Relaxed structures: P63/mmc NbSe2(0001) on F-43m AlSb(110)

10 cells of NbSe2(0001) on 4 of AlSb(110), with [1-100] along [001]; the film is strained by +2.7% and +0.6% in the plane and −1.1% along its normal. The learned potential PET-MAD placed the film on the substrate, for up to three pairs of terminations. DFT then relaxed up to 6 Å on each side of the interface, with the rest of the substrate held and the rest of the film rigid, and the same atoms of each slab alone.

The interface (44 Al, 20 Nb, 44 Sb and 40 Se atoms), relaxed in r2SCAN+rVV10:
148
Lattice="0 6.1652 0 -17.4378 0 0 0 0 48" pbc="T T F"
Sb -15.262 1.735 7.148
Sb -10.903 1.735 7.148
Sb -6.543 1.735 7.148
Sb -2.184 1.735 7.148
Al -13.085 0.486 7.959
Al -8.726 0.486 7.959
Al -4.366 0.486 7.959
Al -0.007 0.486 7.959
Al -15.256 3.056 9.476
Al -10.896 3.056 9.476
Al -6.537 3.056 9.476
Al -2.177 3.056 9.476
Sb -17.436 4.606 9.615
Sb -13.076 4.606 9.615
Sb -8.717 4.606 9.615
Sb -4.357 4.606 9.615
Sb -15.256 1.57 11.729
Sb -10.897 1.57 11.729
Sb -6.538 1.57 11.729
Sb -2.178 1.57 11.729
Al -13.079 0.02 11.774
Al -8.72 0.02 11.774
Al -4.36 0.02 11.774
Al -0.001 0.02 11.774
Al -15.258 3.083 13.931
Al -10.899 3.083 13.931
Al -6.539 3.083 13.931
Al -2.18 3.083 13.931
Sb -13.078 4.624 13.931
Sb -8.719 4.624 13.931
Sb -4.359 4.624 13.931
Sb 0 4.624 13.931
Al -13.078 0 16.111
Al -8.719 0 16.111
Al -4.359 0 16.111
Al 0 0 16.111
Sb -15.258 1.541 16.111
Sb -10.899 1.541 16.111
Sb -6.539 1.541 16.111
Sb -2.18 1.541 16.111
Al -15.258 3.083 18.291
Al -10.899 3.083 18.291
Al -6.539 3.083 18.291
Al -2.18 3.083 18.291
Sb -13.078 4.624 18.291
Sb -8.719 4.624 18.291
Sb -4.359 4.624 18.291
Sb 0 4.624 18.291
Al -13.078 0 20.471
Al -8.719 0 20.471
Al -4.359 0 20.471
Al 0 0 20.471
Sb -15.258 1.541 20.471
Sb -10.899 1.541 20.471
Sb -6.539 1.541 20.471
Sb -2.18 1.541 20.471
Al -15.258 3.083 22.65
Al -10.899 3.083 22.65
Al -6.539 3.083 22.65
Al -2.18 3.083 22.65
Sb -13.078 4.624 22.65
Sb -8.719 4.624 22.65
Sb -4.359 4.624 22.65
Sb 0 4.624 22.65
Al -17.378 0.007 24.831
Al -8.781 0.006 24.832
Al -4.361 0.023 24.779
Sb -6.565 1.49 24.771
Sb -2.156 1.49 24.771
Sb -15.211 1.555 24.837
Sb -10.947 1.556 24.837
Al -13.079 6.096 24.94
Al -6.557 3.134 26.833
Al -2.167 3.134 26.832
Sb -4.362 4.58 26.884
Al -15.169 3.143 27.001
Al -10.992 3.145 27.001
Sb -17.424 4.579 26.974
Sb -8.737 4.58 26.977
Sb -13.082 4.792 27.324
Sb -15.285 1.333 28.932
Sb -10.877 1.33 28.925
Sb -6.514 1.453 28.863
Sb -2.209 1.453 28.861
Al -4.362 6.106 29.013
Al -8.658 6.086 29.155
Al -0.065 6.084 29.151
Al -13.078 0.162 29.964
Se -7.93 5.276 31.34
Se -4.358 5.314 31.29
Se -0.784 5.277 31.338
Se -16.44 2.19 31.416
Se -9.708 2.191 31.416
Se -6.185 2.229 31.389
Se -2.531 2.228 31.387
Se -14.811 5.172 31.417
Se -11.34 5.173 31.416
Se -13.075 2.25 31.471
Nb -2.591 0.156 32.949
Nb -4.357 3.25 32.917
Nb -6.123 0.156 32.95
Nb -7.923 3.236 33.009
Nb -0.792 3.236 33.006
Nb -13.075 0.127 33.093
Nb -16.513 0.154 33.055
Nb -9.639 0.156 33.056
Nb -14.793 3.199 33.144
Nb -11.356 3.199 33.143
Se -4.356 5.281 34.546
Se -6.096 2.209 34.567
Se -2.618 2.209 34.566
Se -7.834 5.283 34.605
Se -0.881 5.282 34.604
Se -16.579 2.172 34.704
Se -9.573 2.172 34.707
Se -14.822 5.274 34.717
Se -11.329 5.274 34.718
Se -13.075 2.145 34.766
Se -14.819 1.12 37.632
Se -11.332 1.12 37.632
Se -7.844 1.12 37.632
Se -4.357 1.12 37.632
Se -0.869 1.12 37.632
Se -16.563 4.203 37.632
Se -13.076 4.203 37.632
Se -9.588 4.203 37.632
Se -6.101 4.203 37.632
Se -2.613 4.203 37.632
Nb -16.563 0.087 39.26
Nb -13.075 0.087 39.26
Nb -9.588 0.087 39.26
Nb -6.1 0.087 39.26
Nb -2.613 0.087 39.26
Nb -14.819 3.17 39.26
Nb -11.332 3.17 39.26
Nb -7.844 3.17 39.26
Nb -4.356 3.17 39.26
Nb -0.869 3.17 39.26
Se -14.822 1.126 40.906
Se -11.335 1.126 40.906
Se -7.847 1.126 40.906
Se -4.36 1.126 40.906
Se -0.872 1.126 40.906
Se -16.566 4.208 40.906
Se -13.079 4.208 40.906
Se -9.591 4.208 40.906
Se -6.104 4.208 40.906
Se -2.616 4.208 40.906

The strained slab of P63/mmc NbSe2(0001) alone (20 Nb and 40 Se atoms), relaxed in r2SCAN+rVV10:
60
Lattice="0 6.1652 0 -17.4378 0 0 0 0 23.04" pbc="T T F"
Se -16.563 2.161 6.729
Se -13.076 2.161 6.729
Se -9.588 2.161 6.729
Se -6.101 2.161 6.729
Se -2.613 2.161 6.729
Se -14.82 5.244 6.729
Se -11.332 5.244 6.729
Se -7.844 5.244 6.729
Se -4.357 5.244 6.729
Se -0.869 5.244 6.729
Nb -16.564 0.114 8.382
Nb -13.077 0.114 8.382
Nb -9.589 0.114 8.382
Nb -6.102 0.114 8.382
Nb -2.614 0.114 8.382
Nb -14.82 3.196 8.382
Nb -11.333 3.196 8.382
Nb -7.845 3.196 8.382
Nb -4.358 3.196 8.382
Nb -0.87 3.196 8.382
Se -16.564 2.16 10.018
Se -13.076 2.16 10.018
Se -9.589 2.16 10.018
Se -6.101 2.16 10.018
Se -2.614 2.16 10.018
Se -14.82 5.243 10.018
Se -11.333 5.243 10.018
Se -7.845 5.243 10.018
Se -4.358 5.243 10.018
Se -0.87 5.243 10.018
Se -14.818 1.134 12.984
Se -11.33 1.134 12.984
Se -7.843 1.134 12.984
Se -4.355 1.134 12.984
Se -0.867 1.134 12.984
Se -16.561 4.217 12.984
Se -13.074 4.217 12.984
Se -9.586 4.217 12.984
Se -6.099 4.217 12.984
Se -2.611 4.217 12.984
Nb -16.561 0.101 14.611
Nb -13.073 0.101 14.611
Nb -9.586 0.101 14.611
Nb -6.098 0.101 14.611
Nb -2.611 0.101 14.611
Nb -14.817 3.184 14.611
Nb -11.33 3.184 14.611
Nb -7.842 3.184 14.611
Nb -4.355 3.184 14.611
Nb -0.867 3.184 14.611
Se -14.821 1.14 16.257
Se -11.333 1.14 16.257
Se -7.846 1.14 16.257
Se -4.358 1.14 16.257
Se -0.87 1.14 16.257
Se -16.564 4.222 16.257
Se -13.077 4.222 16.257
Se -9.589 4.222 16.257
Se -6.102 4.222 16.257
Se -2.614 4.222 16.257
